Relaxed structures: Pm-3m NiAl(111) on Cmc21 Si2N2O(110)

7 cells of NiAl(111) on 4 of Si2N2O(110), with [12-3] along [1-10]; the film is strained by +4.7% and −2.4% in the plane and −0.1% along its normal. The learned potential PET-MAD placed the film on the substrate, for up to three pairs of terminations. DFT then relaxed up to 6 Å on each side of the interface, with the rest of the substrate held and the rest of the film rigid, and the same atoms of each slab alone.

The interface (49 Al, 64 N, 49 Ni, 32 O and 64 Si atoms), relaxed in r2SCAN+rVV10:
258
Lattice="0 10.4348 0 -9.6977 -5.2174 0 0 0 43.2" pbc="T T F"
N -8.97 -2.959 7.11
N -8.97 2.259 7.11
N -4.121 2.259 7.11
N -4.121 7.476 7.11
Si -7.467 -2.596 7.526
Si -7.467 2.621 7.526
Si -2.618 2.621 7.526
Si -2.618 7.838 7.526
O -6.883 -1.114 7.636
O -6.883 4.103 7.636
O -2.034 4.103 7.636
O -2.034 9.321 7.636
N -6.517 1.462 8.268
N -1.668 1.462 8.268
N -6.517 6.679 8.268
N -1.668 6.679 8.268
Si -9.67 -3.534 8.51
Si -9.67 1.683 8.51
Si -4.821 1.683 8.51
Si -4.821 6.901 8.51
Si -7.272 0.007 8.789
Si -2.423 0.007 8.789
Si -7.272 5.224 8.789
Si -2.423 5.224 8.789
N -8.953 0.189 9.077
N -4.104 0.189 9.077
N -8.953 5.407 9.077
N -4.104 5.407 9.077
O -9.477 -2.448 9.744
O -4.628 -2.448 9.744
O -9.477 2.77 9.744
O -4.628 2.77 9.744
Si -4.852 -0.904 10.195
Si -4.852 4.314 10.195
Si -0.003 4.314 10.195
Si -0.003 9.531 10.195
N -6.53 -0.508 10.253
N -1.681 -0.508 10.253
N -6.53 4.71 10.253
N -1.681 4.71 10.253
N -8.95 -0.711 11.733
N -4.102 -0.711 11.733
N -8.95 4.506 11.733
N -4.102 4.506 11.733
Si -7.278 -0.338 11.797
Si -2.429 -0.338 11.797
Si -7.278 4.879 11.797
Si -2.429 4.879 11.797
O -7.019 1.174 12.328
O -2.17 1.174 12.328
O -7.019 6.391 12.328
O -2.17 6.391 12.328
N -6.524 -1.443 12.888
N -6.524 3.775 12.888
N -1.675 3.775 12.888
N -1.675 8.992 12.888
Si -4.85 -1.212 13.204
Si -4.85 4.005 13.204
Si -0.001 4.005 13.204
Si -0.001 9.223 13.204
Si -7.274 -2.889 13.442
Si -7.274 2.328 13.442
Si -2.425 2.328 13.442
Si -2.425 7.545 13.442
N -8.948 -2.659 13.758
N -8.948 2.559 13.758
N -4.1 2.558 13.758
N -4.1 7.776 13.758
O -9.443 -0.058 14.318
O -4.594 -0.058 14.318
O -9.443 5.16 14.318
O -4.594 5.16 14.318
N -6.524 -3.377 14.919
Si -4.85 1.455 14.854
Si -0.001 1.455 14.854
N -6.524 1.841 14.919
N -1.675 1.841 14.919
Si -4.85 6.672 14.854
Si -0.001 6.672 14.854
N -1.675 7.058 14.919
N -8.948 -3.612 16.395
N -8.948 1.605 16.395
N -4.1 1.605 16.395
N -4.1 6.823 16.395
Si -7.274 -3.227 16.461
Si -7.274 1.991 16.461
Si -2.425 1.991 16.461
Si -2.425 7.208 16.461
O -7.019 -1.714 16.996
O -7.019 3.503 16.996
O -2.17 3.503 16.996
O -2.17 8.721 16.996
N -6.524 0.887 17.556
N -1.675 0.887 17.556
N -6.524 6.105 17.556
N -1.675 6.105 17.556
Si -4.85 1.118 17.872
Si -0.001 1.118 17.872
Si -4.85 6.335 17.872
Si -0.001 6.335 17.872
Si -7.274 -0.56 18.11
Si -2.425 -0.56 18.11
Si -7.274 4.658 18.11
Si -2.425 4.658 18.11
N -8.948 -0.329 18.426
N -4.1 -0.329 18.426
N -8.948 4.888 18.426
N -4.1 4.888 18.426
O -9.443 -2.946 18.987
O -9.443 2.272 18.987
O -4.594 2.272 18.987
O -4.594 7.489 18.987
Si -4.854 -1.439 19.491
Si -9.685 3.786 19.54
Si -4.85 3.784 19.542
Si -0.021 3.784 19.508
N -6.529 -1.074 19.555
N -1.699 4.135 19.582
N -6.525 4.186 19.606
N -1.655 9.394 19.579
N -4.07 -1.325 20.993
N -8.986 -1.238 21.063
Si -7.296 -0.852 21.068
Si -2.425 -0.854 21.101
N -4.122 3.947 21.126
N -8.934 3.975 21.108
Si -2.434 4.326 21.133
Si -7.25 4.357 21.163
O -7.109 0.716 21.432
O -2.309 0.698 21.543
O -2.103 5.858 21.568
O -6.947 5.836 21.754
N -6.53 -1.936 22.151
N -1.723 3.207 22.245
N -1.641 8.532 22.238
N -6.533 3.232 22.265
Si -4.829 -1.838 22.427
Si -0.039 3.394 22.483
Si -4.867 3.411 22.608
Si -9.662 3.46 22.599
Si -7.3 1.736 22.685
Si -2.362 7.012 22.693
Si -7.239 -3.373 22.789
Si -2.484 1.73 22.792
N -8.959 -3.253 22.99
N -4.051 7.154 22.962
N -8.956 1.963 23.11
N -4.149 1.974 23.224
O -4.478 -0.685 23.504
O -9.561 -0.792 23.812
O -9.232 4.594 23.831
O -4.611 4.565 23.855
N -6.616 1.053 24.055
N -1.636 6.556 24.139
Si -4.971 0.698 24.225
N -1.706 1.111 24.174
N -6.378 6.847 24.248
Si -9.69 -4.158 24.296
Si -0.011 6.089 24.302
Si -4.749 6.277 24.289
Al -8.488 4.536 25.65
Al -6.101 -2.478 25.744
Al -2.716 0.501 25.685
Al -7.256 1.317 25.748
Al -0.21 3.631 25.68
Al -4.385 4.129 25.736
Al -1.887 7.292 25.785
Ni -8.555 -3.504 26.257
Ni -5.215 -0.214 26.486
Ni -4.157 6.443 26.503
Ni -9.451 0.573 26.561
Ni -2.538 2.787 26.714
Ni -6.686 3.441 26.722
Ni -1.187 9.388 26.779
Al -3.497 -1.715 27.275
Al -7.656 -1.005 27.256
Al -4.808 1.997 27.261
Al -2.133 5.009 27.265
Al -6.352 5.709 27.305
Al -0.77 1.238 27.426
Al -9.037 2.729 27.398
Ni -5.73 -2.447 28.119
Ni -3.007 0.539 28.143
Ni -7.134 1.245 28.14
Ni -0.26 3.525 28.124
Ni -4.448 4.272 28.188
Ni -8.592 4.979 28.159
Ni -1.632 7.177 28.17
Al -8.063 -3.182 28.888
Al -5.264 -0.198 28.962
Al -9.417 0.539 29.005
Al -2.519 2.806 29.042
Al -3.907 6.517 28.975
Al -6.675 3.535 29.054
Al -1.123 9.479 29.082
Ni -7.521 -0.96 29.727
Ni -3.386 -1.667 29.778
Ni -0.612 1.332 29.834
Ni -4.784 2.061 29.767
Ni -2.017 5.049 29.789
Ni -6.184 5.809 29.795
Ni -8.91 2.808 29.856
Al -5.677 -2.378 30.62
Al -2.922 0.599 30.635
Al -7.06 1.319 30.629
Al -0.128 3.586 30.623
Al -4.311 4.333 30.639
Al -8.452 5.086 30.634
Al -1.529 7.298 30.641
Ni -7.967 -3.101 31.446
Ni -5.196 -0.12 31.446
Ni -9.353 0.625 31.446
Ni -2.426 2.861 31.446
Ni -6.582 3.607 31.446
Ni -3.811 6.588 31.446
Ni -1.04 9.569 31.446
Al -3.319 -1.579 32.298
Al -7.475 -0.834 32.298
Al -0.548 1.402 32.298
Al -4.704 2.148 32.298
Al -8.861 2.893 32.298
Al -1.934 5.129 32.298
Al -6.09 5.874 32.298
Ni -5.605 -2.297 33.083
Ni -2.834 0.684 33.083
Ni -6.99 1.43 33.083
Ni -0.063 3.666 33.083
Ni -4.219 4.411 33.083
Ni -8.375 5.156 33.083
Ni -1.448 7.392 33.083
Al -7.894 -3.021 33.873
Al -5.123 -0.039 33.873
Al -9.279 0.706 33.873
Al -2.352 2.942 33.873
Al -6.508 3.687 33.873
Al -3.737 6.669 33.873
Al -0.967 9.65 33.873
Ni -3.239 -1.483 34.787
Ni -7.395 -0.738 34.787
Ni -0.468 1.498 34.787
Ni -4.624 2.244 34.787
Ni -8.78 2.989 34.787
Ni -1.853 5.225 34.787
Ni -6.01 5.971 34.787
Al -5.533 -2.221 35.62
Al -9.689 -1.475 35.62
Al -2.762 0.761 35.62
Al -6.918 1.506 35.62
Al -4.148 4.487 35.62
Al -8.304 5.233 35.62
Al -1.377 7.469 35.62
Ni -7.807 -2.917 36.119
Ni -5.036 0.065 36.119
Ni -9.192 0.81 36.119
Ni -2.265 3.046 36.119
Ni -6.421 3.791 36.119
Ni -3.651 6.773 36.119
Ni -0.88 9.754 36.119

The strained slab of Pm-3m NiAl(111) alone (49 Al and 49 Ni atoms), relaxed in r2SCAN+rVV10:
98
Lattice="0 10.4348 0 -9.6977 -5.2174 0 0 0 24" pbc="T T F"
Al -5.832 -2.474 6.83
Al -3.061 0.507 6.831
Al -7.217 1.253 6.83
Al -0.29 3.489 6.831
Al -4.447 4.234 6.831
Al -8.603 4.98 6.83
Al -1.676 7.215 6.83
Ni -8.163 -3.224 7.661
Ni -5.392 -0.242 7.661
Ni -9.548 0.503 7.661
Ni -2.621 2.739 7.661
Ni -6.777 3.485 7.661
Ni -4.006 6.466 7.661
Ni -1.236 9.447 7.661
Al -3.514 -1.714 8.301
Al -7.67 -0.969 8.301
Al -0.744 1.267 8.301
Al -4.9 2.012 8.301
Al -9.056 2.758 8.301
Al -2.129 4.994 8.301
Al -6.285 5.739 8.301
Ni -5.804 -2.452 9.244
Ni -3.034 0.53 9.244
Ni -7.19 1.275 9.244
Ni -0.262 3.511 9.244
Ni -4.418 4.256 9.244
Ni -8.575 5.002 9.244
Ni -1.648 7.238 9.244
Al -8.065 -3.155 10.043
Al -5.294 -0.174 10.043
Al -9.451 0.571 10.043
Al -2.523 2.807 10.043
Al -6.679 3.553 10.043
Al -3.909 6.534 10.043
Al -1.138 9.516 10.043
Ni -3.401 -1.636 10.845
Ni -7.557 -0.891 10.845
Ni -0.629 1.345 10.845
Ni -4.786 2.09 10.845
Ni -8.942 2.836 10.845
Ni -2.016 5.072 10.845
Ni -6.171 5.817 10.845
Al -5.693 -2.352 11.688
Al -2.922 0.63 11.688
Al -7.079 1.375 11.688
Al -0.152 3.611 11.688
Al -4.308 4.356 11.688
Al -8.464 5.102 11.688
Al -1.537 7.338 11.688
Ni -7.977 -3.064 12.49
Ni -5.206 -0.083 12.49
Ni -9.362 0.662 12.49
Ni -2.435 2.898 12.49
Ni -6.592 3.644 12.49
Ni -3.821 6.625 12.49
Ni -1.05 9.606 12.49
Al -3.329 -1.542 13.342
Al -7.485 -0.797 13.342
Al -0.558 1.439 13.342
Al -4.714 2.184 13.342
Al -8.87 2.93 13.342
Al -1.943 5.166 13.342
Al -6.099 5.911 13.342
Ni -5.614 -2.26 14.127
Ni -2.844 0.721 14.127
Ni -7 1.467 14.127
Ni -0.073 3.703 14.127
Ni -4.229 4.448 14.127
Ni -8.385 5.193 14.127
Ni -1.458 7.429 14.127
Al -7.903 -2.984 14.917
Al -5.133 -0.002 14.917
Al -9.289 0.743 14.917
Al -2.362 2.979 14.917
Al -6.518 3.724 14.917
Al -3.747 6.706 14.917
Al -0.977 9.687 14.917
Ni -3.248 -1.446 15.831
Ni -7.405 -0.701 15.831
Ni -0.478 1.535 15.831
Ni -4.634 2.281 15.831
Ni -8.79 3.026 15.831
Ni -1.863 5.262 15.831
Ni -6.019 6.007 15.831
Al -5.543 -2.184 16.664
Al -2.772 0.797 16.664
Al -6.928 1.543 16.664
Al -0.001 3.779 16.664
Al -4.158 4.524 16.664
Al -8.314 5.27 16.664
Al -1.387 7.506 16.664
Ni -7.816 -2.88 17.164
Ni -5.046 0.102 17.164
Ni -9.202 0.847 17.164
Ni -2.275 3.083 17.164
Ni -6.431 3.828 17.164
Ni -3.66 6.81 17.164
Ni -0.889 9.791 17.164

The interface (49 Al, 64 N, 49 Ni, 32 O and 64 Si atoms), relaxed in r2SCAN+rVV10:
258
Lattice="0 10.4348 0 -9.6977 -5.2174 0 0 0 43.2" pbc="T T F"
N -8.97 -2.959 7.135
N -8.97 2.259 7.135
N -4.121 2.259 7.135
N -4.121 7.476 7.135
Si -7.467 -2.596 7.551
Si -7.467 2.621 7.551
Si -2.618 2.621 7.551
Si -2.618 7.838 7.551
O -6.883 -1.114 7.661
O -6.883 4.103 7.661
O -2.034 4.103 7.661
O -2.034 9.321 7.661
N -6.517 1.462 8.293
N -1.668 1.462 8.293
N -6.517 6.679 8.293
N -1.668 6.679 8.293
Si -9.67 -3.534 8.534
Si -9.67 1.683 8.534
Si -4.821 1.683 8.534
Si -4.821 6.901 8.534
Si -7.272 0.007 8.814
Si -2.423 0.007 8.814
Si -7.272 5.224 8.814
Si -2.423 5.224 8.814
N -8.953 0.189 9.102
N -4.104 0.189 9.102
N -8.953 5.407 9.102
N -4.104 5.407 9.102
O -9.477 -2.448 9.769
O -4.628 -2.448 9.769
O -9.477 2.77 9.769
O -4.628 2.77 9.769
Si -4.852 -0.904 10.219
Si -4.852 4.314 10.219
Si -0.003 4.314 10.219
Si -0.003 9.531 10.219
N -6.53 -0.508 10.278
N -1.681 -0.508 10.278
N -6.53 4.71 10.278
N -1.681 4.71 10.278
N -8.95 -0.711 11.758
N -4.102 -0.711 11.758
Si -7.278 -0.338 11.822
Si -2.429 -0.338 11.822
N -8.95 4.506 11.758
N -4.102 4.506 11.758
Si -7.278 4.879 11.822
Si -2.429 4.879 11.822
O -7.019 1.174 12.352
O -2.17 1.174 12.352
O -7.019 6.391 12.352
O -2.17 6.391 12.352
N -6.524 -1.443 12.913
N -6.524 3.775 12.913
N -1.675 3.775 12.913
N -1.675 8.992 12.913
Si -4.85 -1.212 13.229
Si -4.85 4.005 13.229
Si -0.001 4.005 13.229
Si -0.001 9.223 13.229
Si -7.274 -2.889 13.466
Si -7.274 2.328 13.466
Si -2.425 2.328 13.466
Si -2.425 7.545 13.466
N -8.948 -2.659 13.783
N -8.948 2.559 13.783
N -4.1 2.558 13.783
N -4.1 7.776 13.783
O -9.443 -0.058 14.343
O -4.594 -0.058 14.343
O -9.443 5.16 14.343
O -4.594 5.16 14.343
N -6.524 -3.377 14.943
Si -4.85 1.455 14.878
Si -0.001 1.455 14.878
N -6.524 1.841 14.943
N -1.675 1.841 14.943
Si -4.85 6.672 14.878
Si -0.001 6.672 14.878
N -1.675 7.058 14.943
N -8.948 -3.612 16.42
N -8.948 1.605 16.42
N -4.1 1.605 16.42
N -4.1 6.823 16.42
Si -7.274 -3.227 16.485
Si -7.274 1.991 16.485
Si -2.425 1.991 16.485
Si -2.425 7.208 16.485
O -7.019 -1.714 17.021
O -7.019 3.503 17.021
O -2.17 3.503 17.021
O -2.17 8.721 17.021
N -6.524 0.887 17.581
N -1.675 0.887 17.581
N -6.524 6.105 17.581
N -1.675 6.105 17.581
Si -4.85 1.118 17.897
Si -0.001 1.118 17.897
Si -4.85 6.335 17.897
Si -0.001 6.335 17.897
Si -7.274 -0.56 18.135
Si -2.425 -0.56 18.135
Si -7.274 4.658 18.135
Si -2.425 4.658 18.135
N -8.948 -0.329 18.451
N -4.1 -0.329 18.451
N -8.948 4.888 18.451
N -4.1 4.888 18.451
O -9.443 -2.946 19.011
O -9.443 2.272 19.011
O -4.594 2.272 19.011
O -4.594 7.489 19.011
Si -4.846 -1.437 19.539
Si -4.853 3.787 19.542
Si -0.001 3.784 19.545
Si -0.002 8.998 19.538
N -6.52 -1.044 19.614
N -6.525 4.186 19.614
N -1.675 4.159 19.607
N -1.674 9.377 19.615
N -8.951 -1.272 21.096
N -4.072 -1.343 21.073
N -8.946 3.908 21.075
N -4.104 3.961 21.08
Si -2.424 4.303 21.149
Si -7.263 -0.925 21.165
Si -2.404 -0.941 21.173
Si -7.277 4.302 21.16
O -2.136 0.56 21.726
O -2.123 5.798 21.693
O -6.994 0.557 21.755
O -7.013 5.768 21.795
N -6.514 -2.083 22.205
N -6.527 3.183 22.217
N -1.68 3.186 22.237
N -1.653 8.382 22.28
Si -4.836 -1.884 22.508
Si -9.671 3.369 22.539
Si -4.861 3.415 22.53
Si -0.011 3.419 22.547
Si -7.244 1.749 22.843
Si -2.438 1.742 22.817
Si -7.26 -3.48 22.872
Si -2.364 6.909 22.851
N -4.125 1.942 22.993
N -8.954 -3.244 23.096
N -8.946 1.927 23.109
N -4.038 7.158 23.143
O -4.668 -0.711 23.609
O -9.36 4.569 23.621
O -4.613 4.581 23.674
O -9.472 -0.712 23.766
Si -4.843 0.822 24.137
Si -0.076 0.864 24.119
N -1.727 1.273 24.313
N -6.443 1.379 24.31
Si -4.783 6.148 24.341
N -1.641 6.368 24.339
Si -9.603 0.864 24.37
N -6.446 6.631 24.372
Ni -6.095 -2.256 25.657
Ni -3.335 0.842 25.742
Ni -7.763 1.297 25.717
Ni -0.413 3.698 25.685
Ni -1.878 7.75 25.699
Ni -4.535 4.382 25.751
Ni -8.94 5.099 25.888
Al -2.295 5.284 25.961
Al -6.705 5.823 26.147
Al -3.842 -1.45 26.298
Al -1.116 1.463 26.306
Al -5.383 2.176 26.256
Al -7.929 -0.913 26.41
Al -9.377 2.9 26.489
Ni -4.259 6.622 26.842
Ni -0.097 5.856 27.122
Ni -8.496 -3.133 27.17
Ni -1.597 -0.776 27.238
Ni -5.68 -0.119 27.158
Ni -2.911 2.995 27.166
Ni -7.133 3.657 27.197
Al -6.185 -2.394 27.971
Al -3.49 0.687 28.044
Al -0.678 3.618 27.977
Al -4.865 4.383 27.998
Al -2.068 7.339 27.974
Al -7.596 1.359 28.055
Al -9.045 5.101 28.14
Ni -2.542 5.115 28.726
Ni -3.937 -1.629 28.8
Ni -1.228 1.375 28.824
Ni -5.378 2.102 28.81
Ni -6.744 5.837 28.777
Ni -8.112 -0.918 28.861
Ni -9.511 2.836 28.892
Al -8.593 -3.142 29.641
Al -5.811 -0.171 29.621
Al -3.068 2.87 29.619
Al -7.208 3.571 29.647
Al -0.28 5.791 29.619
Al -4.415 6.55 29.564
Al -1.68 -0.899 29.659
Ni -6.288 -2.422 30.424
Ni -0.765 3.538 30.431
Ni -4.934 4.315 30.441
Ni -2.151 7.273 30.431
Ni -3.53 0.597 30.46
Ni -7.686 1.304 30.467
Ni -9.072 5.04 30.512
Al -4.025 -1.696 31.27
Al -8.181 -0.951 31.27
Al -1.254 1.285 31.27
Al -5.411 2.03 31.27
Al -9.567 2.776 31.27
Al -2.64 5.012 31.27
Al -6.796 5.757 31.27
Ni -8.671 -3.22 32.11
Ni -5.9 -0.239 32.11
Ni -3.129 2.743 32.11
Ni -7.285 3.488 32.11
Ni -0.358 5.724 32.11
Ni -4.514 6.469 32.11
Ni -1.744 9.451 32.11
Al -6.39 -2.504 32.919
Al -3.619 0.477 32.919
Al -7.776 1.222 32.919
Al -0.849 3.458 32.919
Al -5.005 4.204 32.919
Al -9.161 4.949 32.919
Al -2.234 7.185 32.919
Ni -4.119 -1.804 33.703
Ni -8.275 -1.058 33.703
Ni -1.348 1.178 33.703
Ni -5.504 1.923 33.703
Ni -9.66 2.668 33.703
Ni -2.733 4.904 33.703
Ni -6.889 5.65 33.703
Al -8.743 -3.305 34.651
Al -5.972 -0.324 34.651
Al -3.202 2.658 34.651
Al -7.358 3.403 34.651
Al -0.431 5.639 34.651
Al -4.587 6.384 34.651
Al -1.816 9.366 34.651
Ni -6.446 -2.579 35.328
Ni -3.675 0.403 35.328
Ni -7.832 1.148 35.328
Ni -0.905 3.384 35.328
Ni -5.061 4.13 35.328
Ni -9.217 4.875 35.328
Ni -2.29 7.111 35.328
Al -4.141 -1.836 36.124
Al -8.297 -1.09 36.124
Al -1.37 1.146 36.124
Al -5.527 1.891 36.124
Al -9.683 2.636 36.124
Al -2.756 4.872 36.124
Al -6.912 5.618 36.124

The strained slab of Pm-3m NiAl(111) alone (49 Al and 49 Ni atoms), relaxed in r2SCAN+rVV10:
98
Lattice="0 10.4348 0 -9.6977 -5.2174 0 0 0 24" pbc="T T F"
Ni -6.093 -2.274 6.838
Ni -3.322 0.707 6.838
Ni -7.479 1.452 6.838
Ni -0.551 3.688 6.838
Ni -4.707 4.434 6.838
Ni -8.864 5.179 6.838
Ni -1.937 7.415 6.838
Al -3.826 -1.579 7.338
Al -7.982 -0.833 7.338
Al -1.055 1.403 7.338
Al -5.211 2.148 7.338
Al -9.368 2.893 7.338
Al -2.44 5.129 7.337
Al -6.596 5.874 7.338
Ni -8.454 -3.076 8.155
Ni -5.684 -0.094 8.155
Ni -2.913 2.887 8.155
Ni -7.069 3.633 8.155
Ni -0.142 5.868 8.155
Ni -4.298 6.614 8.155
Ni -1.528 9.595 8.155
Al -6.213 -2.376 9.085
Al -3.442 0.606 9.085
Al -7.598 1.351 9.085
Al -0.671 3.587 9.085
Al -4.827 4.332 9.085
Al -8.984 5.078 9.085
Al -2.057 7.314 9.085
Ni -3.943 -1.651 9.864
Ni -8.099 -0.905 9.864
Ni -1.172 1.331 9.864
Ni -5.329 2.076 9.864
Ni -9.485 2.821 9.864
Ni -2.557 5.057 9.864
Ni -6.714 5.803 9.864
Al -8.569 -3.164 10.656
Al -5.798 -0.183 10.656
Al -3.027 2.798 10.656
Al -7.183 3.544 10.656
Al -0.256 5.78 10.656
Al -4.412 6.525 10.656
Al -1.642 9.507 10.656
Ni -6.278 -2.446 11.506
Ni -3.507 0.535 11.506
Ni -7.664 1.281 11.506
Ni -0.737 3.517 11.506
Ni -4.893 4.262 11.506
Ni -9.049 5.008 11.506
Ni -2.122 7.244 11.506
Al -3.999 -1.735 12.309
Al -8.155 -0.989 12.309
Al -1.228 1.247 12.309
Al -5.384 1.992 12.309
Al -9.54 2.737 12.309
Al -2.613 4.973 12.309
Al -6.77 5.719 12.309
Ni -8.644 -3.258 13.148
Ni -5.873 -0.277 13.148
Ni -3.103 2.704 13.148
Ni -7.259 3.45 13.148
Ni -0.332 5.686 13.148
Ni -4.488 6.431 13.148
Ni -1.717 9.413 13.148
Al -6.364 -2.543 13.958
Al -3.593 0.439 13.958
Al -7.749 1.184 13.958
Al -0.822 3.42 13.958
Al -4.978 4.165 13.958
Al -9.135 4.911 13.958
Al -2.208 7.147 13.958
Ni -4.092 -1.842 14.742
Ni -8.248 -1.097 14.742
Ni -1.322 1.139 14.742
Ni -5.478 1.885 14.742
Ni -9.634 2.63 14.742
Ni -2.707 4.866 14.742
Ni -6.863 5.612 14.742
Al -8.717 -3.343 15.69
Al -5.946 -0.362 15.69
Al -3.175 2.619 15.69
Al -7.331 3.365 15.69
Al -0.404 5.601 15.69
Al -4.561 6.346 15.69
Al -1.79 9.328 15.69
Ni -6.42 -2.617 16.366
Ni -3.649 0.365 16.366
Ni -7.805 1.11 16.366
Ni -0.878 3.346 16.366
Ni -5.034 4.091 16.366
Ni -9.191 4.837 16.366
Ni -2.264 7.073 16.366
Al -4.115 -1.874 17.163
Al -8.271 -1.129 17.163
Al -1.344 1.107 17.163
Al -5.5 1.853 17.163
Al -9.656 2.598 17.163
Al -2.729 4.834 17.163
Al -6.886 5.58 17.163
